Relaxed surfaces of Pt2Ta4N3 (P63/mmc)

Miller indices refer to the conventional cell with roughly a = 2.9 Å, c = 30.5 Å. A slab's termination, or an adsorbate's site, needn't be the most stable one. Unless it was free, the lattice is the bulk crystal's, which may come from another functional.

A (0001) slab (6 N, 4 Pt and 8 Ta atoms), relaxed in PBEsol:
18
Lattice="2.9031 0 0 -1.4516 2.5142 0 0 0 43.1313" pbc="T T F"
Pt 0 1.676 7.49
Ta 0 0 9.586
N 0 1.676 11.047
Ta 0 0 12.473
N 0 1.676 13.911
Ta 0 0 15.355
N 0 1.676 16.773
Ta 0 0 18.237
Pt 0 1.676 20.381
Pt 1.452 0.838 22.751
Ta 0 0 24.894
N 1.452 0.838 26.358
Ta 0 0 27.776
N 1.452 0.838 29.22
Ta 0 0 30.658
N 1.452 0.838 32.084
Ta 0 0 33.546
Pt 1.452 0.838 35.641
